Relaxed point defects in Ti9SnO20 (C2/m)

Each is one defect in a periodic cell, named by the atoms that it adds and removes. Nearby atoms may have rearranged, and its site needn't be the most stable one. Unless it was free, the lattice is the bulk crystal's, which may come from another functional.

Fe in place of one Ti atom (FeO60Sn3Ti26, charge +3, atomic moments summing to 2.9 μB), loosely relaxed in r2SCAN:
90
Lattice="0.5487 -6.5214 -7.1676 -6.2471 3.2607 -7.1813 7.3444 3.2607 -7.1539" pbc="T T T"
O 2.345 0.036 -19.714
Sn 1.38 0.007 -17.918
O 2.766 -1.302 -17.153
O 2.759 1.315 -17.143
O 0.764 3.267 -16.809
Ti 4.032 0.032 -16.436
O 0.385 0.003 -16.135
O -1.498 -1.975 -15.755
Ti -1.545 0.012 -15.779
O 5.387 -1.227 -15.707
Ti -0.194 3.245 -15.034
O 3.034 0.001 -14.759
O 1.093 -1.981 -14.319
Ti 1.088 0.002 -14.344
O 1.1 1.995 -14.339
O 1.098 4.539 -14.338
O 5.966 -3.261 -13.9
O -0.823 0.012 -13.92
Ti 2.368 -3.248 -13.568
Ti 2.398 3.266 -13.619
O 5.662 -0.002 -13.385
O -1.181 -3.25 -13.317
O -1.176 3.26 -13.335
Ti -3.097 -3.254 -12.968
O 3.689 -1.978 -12.889
O -3.125 -1.263 -12.931
Ti 3.715 0.005 -12.915
O -3.124 1.278 -12.916
O 3.697 1.992 -12.905
O 1.821 0.015 -12.546
Ti 4.951 -3.264 -12.179
Ti -1.824 -0.01 -12.237
O 1.441 3.266 -11.863
O 1.419 -3.256 -11.827
O 6.239 -1.941 -11.495
O -0.545 -1.301 -11.516
O -0.557 1.323 -11.512
Ti -0.468 3.261 -11.464
O -0.548 5.214 -11.512
Ti -0.551 -3.26 -11.444
Ti 6.327 -0.002 -11.409
O -2.422 -3.242 -11.067
O 4.401 0.011 -11.108
O -2.42 3.271 -11.084
Sn 0.829 0.015 -10.756
O 4.051 -3.264 -10.41
O -2.72 -0.018 -10.419
O 4.073 3.289 -10.401
O 2.187 -5.202 -9.985
Ti 2.096 -3.245 -10
O 2.201 -1.305 -10.001
Ti -4.629 0.019 -10.05
O 2.208 1.325 -9.989
O -4.593 1.948 -10.003
Ti 2.124 3.283 -10.007
O 0.169 -3.243 -9.563
O 0.208 3.275 -9.628
Ti 3.468 0.01 -9.271
Ti -3.302 3.294 -9.334
O -0.158 0.016 -8.968
O 4.755 -1.27 -8.6
Ti -2.061 0.044 -8.579
O 4.75 1.286 -8.584
O -2.049 1.993 -8.594
Ti 4.709 3.236 -8.552
O -1.964 -2.018 -8.542
O 2.806 -3.248 -8.161
O -3.962 -0.011 -8.184
O 2.825 3.29 -8.157
Fe -0.759 -3.263 -7.855
Ti -0.746 3.274 -7.857
O 2.464 -0.018 -7.588
O -4.34 3.288 -7.594
O 0.46 -4.483 -7.215
O 0.462 -2.023 -7.203
Ti 0.514 0.024 -7.161
O 0.546 1.996 -7.156
Ti 7.315 3.24 -7.168
O -1.373 0.021 -6.749
Ti 1.83 -3.239 -6.436
Ti 3.174 0.007 -5.751
O -3.662 1.291 -5.744
O 3.128 1.984 -5.733
O 1.252 -0.025 -5.381
Ti -2.403 0.006 -5.013
O 0.896 -3.264 -4.71
O -1.105 -1.31 -4.355
O -1.097 1.323 -4.336
Sn 0.275 -0.001 -3.586
O -0.716 -0.001 -1.8

Fe in place of one Ti atom (FeO60Sn3Ti26, atomic moments summing to 3.9 μB), loosely relaxed in r2SCAN:
90
Lattice="0.5487 -6.5214 -7.1676 -6.2471 3.2607 -7.1813 7.3444 3.2607 -7.1539" pbc="T T T"
O 2.36 0 -19.711
Sn 1.396 -0.001 -17.907
O 2.814 -1.269 -17.125
O 2.814 1.266 -17.124
O 0.768 3.231 -16.803
Fe 4.023 0.003 -16.451
O 0.395 0.003 -16.127
O -1.492 -1.987 -15.778
O 5.235 -1.237 -15.795
Ti -1.53 -0.001 -15.739
Ti -0.191 3.248 -15.027
O 2.985 -0.001 -14.686
O 1.097 -1.997 -14.327
Ti 1.112 -0.005 -14.324
O 1.091 1.995 -14.315
O 1.093 4.536 -14.343
O 5.962 -3.24 -13.926
O -0.843 0.001 -13.929
Ti 2.386 -3.255 -13.597
Ti 2.39 3.272 -13.616
O -1.164 -3.259 -13.354
O 5.615 -0.005 -13.321
O -1.171 3.263 -13.329
Ti -3.063 -3.256 -12.941
O 3.694 -1.992 -12.893
O -3.109 -1.271 -12.929
Ti 3.718 -0.003 -12.941
O -3.116 1.276 -12.916
O 3.68 1.985 -12.894
O 1.798 -0.007 -12.514
Ti 4.96 -3.272 -12.18
Ti -1.85 -0.01 -12.216
O 1.457 -3.261 -11.868
O 1.45 3.291 -11.857
O 6.263 -1.956 -11.494
O -0.555 -1.306 -11.518
O -0.55 1.321 -11.508
O -0.534 5.217 -11.509
Ti -0.533 -3.265 -11.444
Ti 6.31 -0.014 -11.441
Ti -0.486 3.255 -11.445
O -2.39 -3.262 -11.159
O 4.39 -0.008 -11.057
O -2.411 3.266 -11.089
Sn 0.812 -0.001 -10.741
O 4.059 -3.258 -10.418
O -2.738 0.004 -10.433
O 4.062 3.255 -10.419
Ti 2.13 -3.256 -10.066
Ti -4.654 0.025 -10.061
O 2.196 -5.212 -10
O 2.193 -1.31 -9.983
O 2.193 1.315 -9.986
O -4.604 1.942 -10.012
Ti 2.146 3.249 -10.031
O 0.198 -3.262 -9.641
O 0.224 3.285 -9.636
Ti 3.506 -0.009 -9.321
Ti -3.296 3.286 -9.324
O -0.179 -0.022 -8.965
O -2.109 -2.02 -8.637
O 4.751 -1.273 -8.584
Ti -2.103 0.014 -8.582
O 4.755 1.278 -8.587
O -2.044 1.984 -8.611
Ti 4.698 3.237 -8.554
O 2.821 -3.264 -8.175
O -3.983 0.002 -8.188
O 2.819 3.259 -8.174
Ti -0.77 -3.268 -7.884
Ti -0.741 3.251 -7.858
O 2.467 -0.005 -7.575
O -4.339 3.267 -7.615
O 0.531 -4.524 -7.179
O 0.531 -1.998 -7.175
Ti 0.547 -0.004 -7.167
O 0.549 1.982 -7.173
O -1.385 -0.026 -6.772
Ti 1.838 -3.255 -6.48
Ti 3.18 -0.003 -5.774
O -3.645 1.271 -5.761
O 3.151 1.983 -5.735
O 1.257 -0.007 -5.374
Ti -2.397 -0.011 -5.034
O 0.897 -3.288 -4.693
O -1.096 1.306 -4.364
O -1.094 -1.321 -4.345
Sn 0.271 0 -3.587
O -0.723 0.027 -1.805
Ti 0.01 0.006 -0.012

Fe in place of one Ti atom (FeO60Sn3Ti26, charge +1, atomic moments summing to 2.9 μB), loosely relaxed in r2SCAN:
90
Lattice="0.5487 -6.5214 -7.1676 -6.2471 3.2607 -7.1813 7.3444 3.2607 -7.1539" pbc="T T T"
O 2.349 0.003 -19.7
Sn 1.394 0 -17.907
O 2.826 -1.259 -17.117
O 2.826 1.258 -17.113
O 0.771 3.226 -16.804
Fe 4.039 0.004 -16.475
O 0.393 0 -16.141
O -1.498 -1.987 -15.757
O 5.215 -1.232 -15.805
Ti -1.544 -0.001 -15.741
Ti -0.192 3.249 -15.016
O 3.059 -0.005 -14.795
Ti 1.088 -0.003 -14.35
O 1.093 -1.996 -14.324
O 1.1 1.995 -14.325
O 1.092 4.537 -14.343
O 5.958 -3.239 -13.927
O -0.814 0.005 -13.937
Ti 2.398 -3.252 -13.61
Ti 2.398 3.269 -13.619
O -1.194 -3.259 -13.298
O 5.624 -0.006 -13.334
O -1.173 3.265 -13.33
Ti -3.099 -3.259 -12.966
O 3.686 -1.992 -12.897
O -3.103 -1.272 -12.917
Ti 3.754 -0.002 -12.947
O -3.107 1.274 -12.922
O 3.681 1.986 -12.903
O 1.828 -0.004 -12.574
Ti 4.959 -3.273 -12.181
Ti -1.851 -0.011 -12.201
O 1.427 -3.266 -11.854
O 1.445 3.297 -11.851
O 6.257 -1.955 -11.495
O -0.55 -1.307 -11.524
O -0.54 1.32 -11.517
O -0.539 5.218 -11.511
Ti -0.513 -3.268 -11.43
Ti 6.321 -0.014 -11.429
Ti -0.484 3.257 -11.444
O 4.387 -0.008 -11.083
O -2.414 3.263 -11.08
O -2.435 -3.259 -11.023
Sn 0.828 -0.001 -10.773
O 4.056 -3.263 -10.414
O -2.735 0.011 -10.436
O 4.056 3.254 -10.416
Ti 2.134 -3.255 -10.059
O 2.192 -5.216 -9.987
O 2.197 -1.307 -10.001
Ti -4.65 0.039 -10.045
O 2.194 1.314 -10.003
O -4.609 1.946 -9.995
Ti 2.132 3.236 -10.031
O 0.193 -3.261 -9.625
O 0.217 3.289 -9.627
Ti 3.509 -0.018 -9.321
Ti -3.286 3.294 -9.34
O -0.173 -0.025 -8.977
O -2.132 -2.029 -8.649
O 4.751 -1.273 -8.592
Ti -2.088 0.028 -8.586
O 4.756 1.276 -8.6
O -2.046 1.987 -8.595
Ti 4.691 3.225 -8.581
O 2.819 -3.261 -8.174
O -3.977 0.004 -8.187
O 2.81 3.251 -8.169
Ti -0.746 -3.274 -7.877
Ti -0.749 3.252 -7.839
O 2.47 -0.001 -7.582
O -4.328 3.265 -7.575
O 0.532 -4.526 -7.176
O 0.531 -2 -7.176
Ti 0.547 -0.002 -7.176
O 0.534 1.984 -7.161
Ti 7.32 3.26 -7.161
O -1.385 -0.033 -6.777
Ti 1.84 -3.252 -6.46
Ti 3.174 0 -5.78
O -3.648 1.273 -5.744
O 3.142 1.982 -5.728
O 1.258 -0.013 -5.377
Ti -2.392 -0.011 -5.039
O 0.903 -3.287 -4.69
O -1.103 1.306 -4.358
O -1.097 -1.321 -4.341
Sn 0.272 0 -3.589
O -0.727 0.034 -1.803
